Relaxed structures: P2/c InTaO4(010) on P63mc GaN(10-10)

2 cells of InTaO4(010) on 3 of GaN(10-10), with [001] along [0001]; the film is strained by +1.0% and −1.9% in the plane and +0.7% along its normal. The learned potential PET-MAD placed the film on the substrate, for up to three pairs of terminations. DFT then relaxed up to 6 Å on each side of the interface, with the rest of the substrate held and the rest of the film rigid, and the same atoms of each slab alone.

The interface (42 Ga, 16 In, 42 N, 64 O and 16 Ta atoms), relaxed in r2SCAN+rVV10:
180
Lattice="0 5.1828 0 -9.5471 0 0 0 0 56" pbc="T T F"
N -6.364 3.224 7.511
N -3.182 3.224 7.511
N 0.001 3.224 7.511
Ga -6.366 5.015 7.775
Ga -3.183 5.015 7.775
Ga -0.001 5.015 7.775
Ga -7.954 2.605 8.316
Ga -4.772 2.605 8.316
Ga -1.59 2.605 8.316
N -7.957 0.658 8.39
N -4.774 0.658 8.39
N -1.592 0.658 8.39
N -7.955 3.223 10.236
N -4.773 3.223 10.236
N -1.59 3.223 10.236
Ga -7.957 5.163 10.29
Ga -4.774 5.163 10.29
Ga -1.592 5.163 10.29
Ga -9.546 2.606 11.144
Ga -6.364 2.606 11.144
Ga -3.181 2.606 11.144
N -6.367 0.646 11.154
N -3.184 0.646 11.154
N -0.002 0.646 11.154
Ga -6.365 0 12.993
Ga -3.182 0 12.993
Ga 0 0 12.993
N -6.365 3.23 12.993
N -3.182 3.23 12.993
N 0 3.23 12.993
N -7.956 0.639 13.911
N -4.774 0.639 13.911
N -1.591 0.639 13.911
Ga -7.956 2.591 13.911
Ga -4.774 2.591 13.911
Ga -1.591 2.591 13.911
Ga -7.956 0 15.749
Ga -4.774 0 15.749
Ga -1.591 0 15.749
N -7.956 3.23 15.749
N -4.774 3.23 15.749
N -1.591 3.23 15.749
N -6.365 0.639 16.667
N -3.182 0.639 16.667
N 0 0.639 16.667
Ga -6.365 2.591 16.667
Ga -3.182 2.591 16.667
Ga 0 2.591 16.667
Ga -6.365 0 18.505
Ga -3.182 0 18.505
Ga 0 0 18.505
N -6.365 3.23 18.505
N -3.182 3.23 18.505
N 0 3.23 18.505
N -7.956 0.639 19.423
N -4.774 0.639 19.423
N -1.591 0.639 19.423
Ga -7.956 2.591 19.423
Ga -4.774 2.591 19.423
Ga -1.591 2.591 19.423
Ga -7.989 0.008 21.246
N -4.751 3.222 21.246
Ga -4.745 5.169 21.243
Ga -1.587 0.008 21.293
N -7.982 3.241 21.256
N -1.587 3.232 21.27
N -6.366 0.645 22.064
Ga -6.367 2.582 22.097
N -3.187 0.612 22.218
N -9.54 0.66 22.233
Ga -3.169 2.564 22.181
Ga -0.011 2.617 22.217
N -6.343 3.232 23.908
Ga -6.383 5.168 23.853
N -3.182 3.176 24.025
Ga -9.486 0.075 24.124
N -0.004 3.301 24.081
Ga -3.217 5.121 24.093
Ga -4.801 2.448 24.771
Ga -7.904 2.633 24.847
N -4.873 0.524 24.886
N -7.821 0.726 24.944
N -1.621 0.672 24.94
Ga -1.58 2.62 25.022
O -7.51 3.579 26.536
O -2.504 3.592 26.643
In -6.268 0.331 26.71
O -5.085 2.456 26.662
O -0.316 2.201 26.752
In -1.451 0.31 27.03
Ta -8.602 2.898 27.922
Ta -3.813 3.04 27.901
O -7.532 1.25 28.232
O -2.806 1.339 28.247
O -4.852 4.714 28.197
O -0.076 4.586 28.288
O -7.535 3.89 29.447
O -0.069 1.973 29.506
O -4.838 2.083 29.46
O -2.768 3.984 29.45
Ta -3.842 0.423 29.843
Ta -8.56 0.347 29.864
In -6.202 2.976 30.781
In -1.435 2.978 30.764
O -5.053 4.793 31.05
O -7.341 1.156 31.066
O -2.591 1.18 31.057
O -0.256 4.761 31.075
O -5.048 2.193 32.469
O -0.275 2.193 32.469
O -7.354 3.758 32.468
O -2.58 3.758 32.468
In -6.2 0.384 32.782
In -1.427 0.384 32.782
Ta -8.588 2.976 33.672
Ta -3.814 2.976 33.672
O -7.55 1.342 34.089
O -2.777 1.342 34.089
O -4.853 4.61 34.093
O -0.079 4.61 34.093
O -4.851 2.019 35.266
O -0.078 2.019 35.266
O -7.552 3.932 35.266
O -2.779 3.932 35.266
Ta -8.589 0.385 35.684
Ta -3.815 0.385 35.684
In -6.201 2.976 36.575
In -1.427 2.976 36.575
O -7.35 1.165 36.885
O -2.576 1.165 36.885
O -5.049 4.785 36.888
O -0.275 4.785 36.888
O -5.048 2.193 38.291
O -0.275 2.193 38.291
O -7.354 3.758 38.291
O -2.58 3.758 38.291
In -6.2 0.384 38.604
In -1.427 0.384 38.604
Ta -8.588 2.976 39.494
Ta -3.814 2.976 39.494
O -7.55 1.342 39.911
O -2.777 1.342 39.911
O -4.853 4.61 39.915
O -0.079 4.61 39.915
O -4.851 2.019 41.088
O -0.078 2.019 41.088
O -7.552 3.932 41.089
O -2.779 3.932 41.089
Ta -8.589 0.385 41.506
Ta -3.815 0.385 41.506
In -6.201 2.976 42.397
In -1.427 2.976 42.397
O -7.35 1.165 42.708
O -2.576 1.165 42.708
O -5.049 4.785 42.71
O -0.275 4.785 42.71
O -5.045 2.188 44.089
O -0.271 2.188 44.089
O -7.353 3.762 44.092
O -2.58 3.762 44.092
In -6.2 0.384 44.437
In -1.427 0.384 44.437
Ta -8.588 2.975 45.273
Ta -3.814 2.975 45.273
O -7.551 1.36 45.724
O -2.777 1.36 45.724
O -4.848 4.595 45.726
O -0.075 4.595 45.726
O -4.867 1.966 46.866
O -0.094 1.966 46.866
O -7.536 3.986 46.868
O -2.762 3.986 46.868
Ta -8.593 0.382 47.39
Ta -3.819 0.382 47.39
In -6.203 2.972 48.024
In -1.43 2.972 48.024
O -7.445 1.367 48.513
O -2.672 1.367 48.513
O -4.965 4.58 48.514
O -0.191 4.58 48.514

The strained slab of P2/c InTaO4(010) alone (16 In, 64 O and 16 Ta atoms), relaxed in r2SCAN+rVV10:
96
Lattice="0 5.1828 0 -9.5471 0 0 0 0 35.84" pbc="T T F"
O -4.958 2 6.986
O -0.185 2 6.986
O -7.444 3.96 6.986
O -2.67 3.96 6.986
In -6.201 0.389 7.465
In -1.427 0.388 7.464
Ta -8.588 2.98 8.113
Ta -3.814 2.98 8.113
O -7.528 1.399 8.64
O -2.755 1.399 8.64
O -4.873 4.562 8.641
O -0.099 4.563 8.641
O -4.85 2.008 9.776
O -0.076 2.008 9.777
O -7.551 3.954 9.776
O -2.777 3.953 9.776
Ta -8.587 0.389 10.227
Ta -3.813 0.389 10.227
In -6.2 2.981 11.074
In -1.427 2.981 11.074
O -7.356 1.176 11.414
O -2.582 1.176 11.414
O -5.044 4.785 11.415
O -0.27 4.785 11.415
O -5.048 2.198 12.799
O -0.275 2.198 12.799
O -7.353 3.764 12.799
O -2.58 3.764 12.799
In -6.2 0.389 13.112
In -1.426 0.389 13.112
Ta -8.588 2.982 14.002
Ta -3.814 2.982 14.002
O -7.55 1.347 14.42
O -2.776 1.347 14.42
O -4.853 4.616 14.424
O -0.079 4.616 14.424
O -4.851 2.025 15.596
O -0.077 2.025 15.596
O -7.552 3.937 15.597
O -2.778 3.937 15.597
Ta -8.588 0.391 16.014
Ta -3.815 0.391 16.014
In -6.201 2.981 16.906
In -1.427 2.981 16.906
O -7.349 1.171 17.216
O -2.576 1.171 17.216
O -5.048 4.79 17.218
O -0.275 4.79 17.218
O -5.048 2.198 18.621
O -0.275 2.198 18.621
O -7.353 3.764 18.621
O -2.58 3.764 18.621
In -6.2 0.389 18.934
In -1.426 0.389 18.934
Ta -8.588 2.982 19.824
Ta -3.814 2.982 19.824
O -7.55 1.347 20.242
O -2.776 1.347 20.242
O -4.853 4.616 20.246
O -0.079 4.616 20.246
O -4.851 2.025 21.418
O -0.077 2.025 21.418
O -7.552 3.937 21.419
O -2.778 3.937 21.419
Ta -8.588 0.391 21.837
Ta -3.815 0.391 21.837
In -6.201 2.981 22.728
In -1.427 2.981 22.728
O -7.349 1.171 23.038
O -2.576 1.171 23.038
O -5.048 4.79 23.041
O -0.275 4.79 23.041
O -5.045 2.193 24.419
O -0.271 2.193 24.419
O -7.353 3.767 24.423
O -2.579 3.767 24.423
In -6.2 0.39 24.767
In -1.426 0.39 24.767
Ta -8.587 2.98 25.603
Ta -3.814 2.98 25.603
O -7.551 1.366 26.054
O -2.777 1.366 26.054
O -4.848 4.601 26.057
O -0.074 4.601 26.057
O -4.867 1.972 27.196
O -0.093 1.972 27.196
O -7.535 3.991 27.199
O -2.762 3.991 27.199
Ta -8.592 0.388 27.72
Ta -3.819 0.388 27.72
In -6.203 2.977 28.354
In -1.429 2.977 28.354
O -7.445 1.372 28.843
O -2.671 1.372 28.843
O -4.965 4.586 28.844
O -0.191 4.586 28.844
